Relaxed crystal structures

ZnInAsTe (R3m), relaxed in r2SCANh:
{"group": "R3m", "cell": {"a": 4.313, "c": 21.176}, "sites": [["Zn", "3a", 0, 0, 0], ["In", "3a", 0, 0, 0.4873], ["As", "3a", 0, 0, 0.1149], ["Te", "3a", 0, 0, 0.6222]]}

La2InTe (Cmcm), relaxed in r2SCAN+rVV10:
{"group": "Cmcm", "cell": {"a": 4.721, "b": 25.001, "c": 4.518}, "sites": [["La", "4c", 0, 0.0643, 0.25], ["La", "4c", 0, 0.3211, 0.25], ["In", "4c", 0, 0.46, 0.25], ["Te", "4c", 0, 0.1918, 0.25]]}

In2Te2S (R3m), relaxed in r2SCAN+rVV10:
{"group": "R3m", "cell": {"a": 4.228, "c": 30.129}, "sites": [["Te", "3a", 0, 0, 0], ["In", "3a", 0, 0, 0.7169], ["S", "3a", 0, 0, 0.4322], ["In", "3a", 0, 0, 0.5125], ["Te", "3a", 0, 0, 0.2249]]}

La2InTe (R-3m), relaxed in r2SCAN+rVV10:
{"group": "R-3m", "cell": {"a": 4.417, "c": 24.501}, "sites": [["In", "3a", 0, 0, 0], ["Te", "3b", 0, 0, 0.5], ["La", "6c", 0, 0, 0.2488]]}
